Relaxed structures: amorphous Co63B22Zr15

A learned potential made each cell by melting and quenching, and DFT then relaxed it at 0 K.

A cell of the glass, with its volume free (B22Co62Zr15), relaxed in r2SCAN:
99
Lattice="10.3482 0 0 0 10.3482 0 0 0 10.3482" pbc="T T T"
Co 7.42 3.401 0.044
B 1.564 3.216 0.057
Co 10.208 7.728 0.182
B 7.216 0.928 0.298
Co 8.893 5.667 0.55
Zr 1.398 5.763 0.512
Zr 9.696 1.516 0.67
Co 2.173 1.488 0.83
Zr 4.913 1.815 0.832
Co 3.223 7.887 0.819
B 4.869 9.209 0.788
Co 1.476 9.425 0.862
Co 6.716 5.962 1.046
Co 3.165 3.796 1.194
B 9.945 9.171 1.524
Co 4.337 5.954 1.56
Co 6.247 10.253 1.786
Co 5.917 4.036 2.014
Co 5.852 7.9 2.056
Co 3.672 10.216 2.113
Co 7.282 2.076 2.17
Co 0.966 3.255 2.241
Co 8.715 3.962 2.173
Co 8.613 10.273 2.406
Co 0.803 7.682 2.533
Zr 8.636 7.149 2.718
Co 2.397 5.575 2.859
Zr 1.06 0.19 3.082
Co 3.05 2.114 3.078
B 7.207 9.093 3.136
B 5.004 0.905 3.203
Co 0.113 5.367 3.195
Zr 3.208 8.061 3.447
Co 4.056 4.2 3.494
Co 9.114 2.045 3.656
B 7.075 3.589 3.734
Zr 5.73 6.146 3.876
Co 5.356 9.41 3.891
Co 6.956 0.67 4.093
B 10.287 3.599 4.123
Co 5.394 2.531 4.267
B 1.308 6.56 4.324
Co 8.543 4.612 4.509
Co 1.921 3.997 4.606
Co 1.101 8.532 4.799
Co 0.908 1.914 4.882
Co 7.183 8.094 4.854
Zr 9.131 9.719 5.013
Co 9.685 6.897 5.14
Zr 3.604 0.687 5.286
Co 3.172 6.068 5.252
B 7.767 6.277 5.367
B 3.971 3.869 5.535
Co 6.152 4.444 5.571
Co 4.762 8.149 5.569
B 1.203 10.332 5.738
Zr 7.671 2.416 5.988
Co 2.716 8.625 6.435
B 2.483 4.593 6.483
Zr 0.126 3.747 6.745
Co 6.178 6.698 6.688
B 1.275 1.404 6.753
Co 5.024 2.488 6.841
Co 2.713 2.728 6.915
Zr 6.502 9.917 6.883
Co 9.712 0.978 7.04
Co 8.333 5.224 6.956
Zr 1.223 6.611 7.029
B 3.911 6.951 6.958
Co 0.427 9.097 7.093
Co 4.316 5.008 7.245
Co 8.332 7.726 7.184
Co 2.532 0.251 7.778
B 8.913 9.553 7.788
Co 6.576 4.087 7.933
Co 4.411 8.747 8.068
B 4.513 0.645 8.292
B 5.091 6.68 8.324
Co 8.684 2.808 8.363
B 6.336 8.024 8.436
B 9.865 8.103 8.569
Co 2.15 4.358 8.671
Co 9.687 6.122 8.746
Co 0.939 2.021 8.759
Co 6.151 1.962 8.784
Co 8.106 0.702 8.86
B 8.361 4.637 9.015
Co 7.161 6.234 8.998
Co 3.198 6.671 9.012
Co 1.808 8.504 9.028
Co 3.387 2.242 9.154
Co 10.189 9.933 9.322
B 1.614 0.339 9.626
Co 5.884 10.006 9.565
Zr 4.862 4.589 9.743
Co 10.088 3.903 9.878
Co 3.483 10.071 9.951
Co 5.321 7.499 10.118
Zr 7.904 8.704 10.311

A cell of the glass, with its volume free (B22Co64Zr15), relaxed in r2SCAN:
101
Lattice="10.4401 0 0 0 10.4401 0 0 0 10.4401" pbc="T T T"
Co 9.929 9.171 0.049
B 4.247 8.82 0.129
Zr 4.201 4.759 0.222
B 2 7.003 0.404
Co 2.356 2.176 0.583
Co 6.584 3.747 0.619
Co 0.103 3.836 0.605
Co 3.872 0.303 0.785
Co 8.343 5.371 0.776
Co 10.343 6.758 0.895
Co 8.732 2.606 1.216
Co 7.767 8.834 1.2
Co 1.309 0.255 1.472
Co 3.767 7.355 1.521
Zr 6.552 1.252 1.599
B 0.261 1.978 1.619
Co 5.434 9.013 1.721
Co 1.336 8.373 1.847
Co 6.455 5.982 1.987
B 9.682 8.58 1.961
Co 4.403 2.651 2.067
B 8.675 7.1 2.119
Co 9.324 0.426 2.233
Co 1.804 5.977 2.162
B 3.09 1.097 2.537
B 5.775 4.105 2.571
Co 9.807 5.043 2.598
Zr 2.038 3.573 2.655
Co 3.133 9.389 2.712
Co 4.182 5.442 2.823
B 6.898 9.553 2.911
Co 7.741 3.874 3.046
B 0.152 9.508 3.159
Co 4.891 0.306 3.383
Co 9.945 2.743 3.371
Co 0.037 7.269 3.433
B 8.102 1.83 3.459
Co 1.258 0.939 3.633
Co 8.512 8.749 3.627
B 4.555 3.747 3.839
Co 2.703 7.263 3.806
Co 8.104 6.257 3.876
Co 6.074 2.384 3.994
Zr 5.691 7.642 4.069
B 2.961 0.172 4.348
Co 3.422 2.188 4.395
Co 0.934 5.206 4.415
Co 7.016 0.199 4.527
Co 6.118 4.989 4.531
Co 1.376 9.096 4.722
Zr 9.67 0.274 5.127
Co 1.162 2.83 5.081
B 1.182 7.144 5.148
Co 3.877 9.093 5.159
Co 8.238 2.283 5.382
Zr 3.408 5.303 5.415
Zr 9.249 4.488 5.601
Co 9.543 7.495 5.551
Co 4.793 0.918 5.678
B 5.768 9.505 5.734
Co 7.409 6.457 6.097
Co 7.708 8.899 6.207
Zr 6.226 3.147 6.533
B 1.269 4.259 6.525
B 5.591 5.738 6.508
Co 2.967 2.995 6.585
Co 0.677 6.166 6.746
Zr 2.176 0.522 6.8
B 4.458 9.734 6.932
Co 0.052 2.362 7.046
Zr 2.655 7.895 7.045
Co 5.544 7.859 7.163
Co 6.352 0.107 7.388
Co 8.538 1.093 7.539
Zr 10.022 8.894 7.732
Co 9.043 6.025 7.813
B 7.561 7.519 7.845
Co 4.496 1.616 7.888
B 4.488 6.193 7.851
Co 4.506 4.176 7.992
Co 2.532 5.341 8.012
Co 6.591 5.468 8.29
Co 0.401 4.355 8.383
Co 2.457 3.012 8.836
Co 4.16 9.8 8.812
Co 7.705 9.306 8.874
Zr 8.459 3.619 9.018
Co 0.807 6.93 9.036
Co 6.778 1.659 9.135
B 6.026 3.604 9.084
B 3.035 1.049 9.351
Co 3.471 7.166 9.445
Zr 0.298 1.472 9.497
Co 8.694 7.232 9.66
B 9.939 5.496 9.812
Zr 1.938 9.271 9.811
Zr 6.082 7.301 10.001
Co 4.656 2.292 10.069
Co 5.963 10.107 10.128
Co 8.449 0.549 10.268
Co 1.74 5.103 10.26

A cell of the glass, with its volume free (B22Co62Zr15), relaxed in r2SCAN:
99
Lattice="10.3571 0 0 0 10.3571 0 0 0 10.3571" pbc="T T T"
B 1.83 3.25 0.133
B 5.409 4.269 0.114
Co 2.503 7.565 0.467
B 4.551 0.859 0.708
Co 8.97 1.079 0.738
B 0.607 6.854 0.697
Co 3.357 4.411 0.91
Co 7.153 7.665 1.132
Co 7.316 4.046 1.206
Zr 0.571 9.497 1.21
B 9.415 7.386 1.303
Co 2.807 1.795 1.358
Co 5.115 2.746 1.372
Zr 6.669 10.341 1.532
B 1.977 5.928 1.65
Co 10.232 5.427 1.902
Co 3.698 9.708 1.861
Co 1.386 3.805 2
Co 0.472 1.627 2.176
Zr 5.261 5.608 2.317
Co 8.037 5.888 2.256
Co 3.344 7.438 2.615
Co 7.155 2.191 2.738
Co 0.836 7.447 2.715
Co 9.232 3.327 2.783
Co 5.697 8.205 2.856
Co 4.761 1.137 3.099
B 2.232 9.064 3.148
Co 8.944 0.745 3.186
Co 3.532 3.175 3.254
B 5.513 3.248 3.295
Zr 8.455 8.414 3.257
Co 2.385 0.764 3.532
B 1.608 2.723 3.651
Co 7.25 4.186 3.888
Co 0.474 9.639 3.918
Zr 2.261 5.34 4.14
Co 9.407 5.689 4.107
Co 4.093 9.338 4.144
Co 6.771 0.253 4.186
Co 7.054 6.32 4.637
Co 0.363 1.419 4.681
Co 4.946 4.62 4.735
Co 4.415 6.945 4.734
Co 0.224 3.755 4.767
Co 2.058 7.955 4.795
Co 5.687 2.355 5.095
Co 9.925 7.711 5.102
B 4.874 0.504 5.176
Co 8.848 10.029 5.37
Zr 8.295 2.446 5.615
Zr 6.314 8.563 5.708
Zr 2.752 2.474 5.884
B 6.637 4.467 5.875
Co 0.649 6.026 6.113
Co 8.632 4.979 6.187
B 3.82 5.135 6.268
Co 3.726 9.338 6.411
Co 6.787 0.668 6.532
Co 3.021 6.95 6.647
Co 5.657 6.073 6.685
Zr 0.892 9.297 6.667
B 0.402 3.914 6.751
Co 0.087 1.692 7.019
Co 5.018 3.66 7.038
Co 4.614 1.109 7.074
B 8.928 0.359 7.174
Co 2.255 4.73 7.357
Zr 8.838 7.387 7.55
B 4.639 7.847 7.585
B 9.379 3.408 7.755
B 6.181 2.144 7.871
B 5.539 9.381 7.869
Co 2.177 0.663 7.966
B 1.544 6.59 7.994
Co 7.56 9.566 8.085
Co 10.165 5.213 8.255
Co 8.179 1.802 8.353
Zr 7.155 4.392 8.404
B 3.953 10.145 8.409
Co 6.428 7.424 8.457
Co 2.798 8.41 8.533
Co 1.243 3.076 8.554
Zr 4.015 5.76 8.949
Co 9.842 10.29 8.946
Zr 3.905 2.532 9.201
Co 0.495 7.682 9.24
B 1.302 9.535 9.212
Co 5.69 0.453 9.255
B 7.798 0.289 9.707
Co 1.019 1.343 10.042
Co 1.413 5.285 10.011
Co 6.813 2.251 10.23
Co 8.947 6.133 10.168
Co 8.579 8.772 10.218
Co 2.933 10.256 10.168
Co 6.503 5.939 10.281
Zr 4.957 8.463 10.259
Zr 9.65 3.474 10.354

A cell of the glass, with its volume free (B22Co64Zr15), relaxed in r2SCAN:
101
Lattice="10.419 0 0 0 10.419 0 0 0 10.419" pbc="T T T"
Co 2.52 9.602 0.034
Zr 0.011 0.234 0.163
Co 5.058 8.135 0.24
B 9.166 8.547 0.492
Co 2.053 2.165 0.683
B 5.964 1.932 0.818
Co 7.243 7.414 0.833
B 0.894 3.929 0.9
B 2.879 4.077 0.924
Zr 7.29 10.046 1.047
Co 7.978 2.267 1.238
Zr 8.657 4.861 1.225
Zr 5.243 5.395 1.204
Co 1.559 5.921 1.204
Zr 4.105 0.325 1.665
Co 3.43 7.425 1.69
Co 4.502 2.996 1.823
Co 10.33 2.441 1.891
Co 1.332 8.273 1.86
Co 9.521 7.13 1.967
Co 1.579 0.09 2.312
Co 5.762 8.351 2.541
Co 9.537 9.538 2.474
Co 3.117 4.95 2.729
Co 6.126 1.324 2.836
Co 6.825 3.721 2.846
B 7.811 8.07 2.773
Co 0.367 4.663 2.945
Co 7.111 6.172 2.989
B 8.921 3.343 3.17
B 0.157 0.935 3.262
Co 8.475 1.298 3.275
Zr 2.325 2.588 3.417
B 4.841 4.369 3.414
B 0.137 6.669 3.644
Co 3.241 9.115 3.586
B 5.383 9.918 3.736
Co 2.026 6.558 3.908
Co 7.385 9.676 3.853
Zr 4.513 6.833 4.007
Co 0.883 8.648 4.075
Co 5.009 2.686 4.381
Co 9.102 7.905 4.396
Co 10.217 2.5 4.503
Co 4.061 0.629 4.746
Co 9.741 10.317 4.741
Co 1.695 0.322 4.804
Co 6.186 4.934 4.935
Zr 8.858 5.286 4.88
Co 7.592 3.019 5.007
Co 6.87 7.483 5.022
Co 6.482 0.959 5.167
Co 1.305 4.498 5.171
Co 3.74 4.544 5.277
B 8.647 1.388 5.463
Co 5.161 9.1 5.669
Co 2.644 8.314 5.821
Co 0.587 6.747 5.85
B 2.719 6.285 6.114
Co 3.063 2.349 6.283
Co 4.784 6.679 6.414
Co 9.566 3.279 6.528
B 6.758 6.117 6.5
Co 0.184 8.817 6.51
Zr 7.966 9.582 6.507
Co 5.486 3.043 6.607
B 5.457 4.928 6.843
Co 2.716 0.061 6.874
B 1.622 5.234 7.048
Zr 0.106 0.929 7.124
B 6.302 7.831 7.067
Co 7.768 1.809 7.203
Co 8.422 7.079 7.192
Zr 5.253 0.657 7.435
Co 1.329 3.327 7.361
Co 7.536 4.378 7.374
Co 10.033 5.324 7.586
Co 3.543 4.931 7.662
B 10.299 7.487 8.127
Co 1.72 6.758 8.243
Zr 3.976 8.228 8.242
B 6.5 2.85 8.312
Co 1.43 9.233 8.424
B 8.5 0.512 8.652
Co 9.307 9.139 8.784
B 3.302 0.126 8.879
Co 1.945 1.522 8.861
Zr 6.211 6.11 8.943
Co 6.79 8.803 8.88
B 8.443 5.069 9.109
Zr 9.482 2.913 9.299
Co 6.947 1.35 9.501
Zr 4.258 2.891 9.478
Co 1.908 4.177 9.459
Co 8.739 6.998 9.604
Co 5.057 10.351 9.843
Co 0.036 5.471 9.87
Co 3.448 5.925 9.901
Co 6.886 3.745 10.03
Co 0.492 7.818 10.17
B 2.487 7.599 10.259
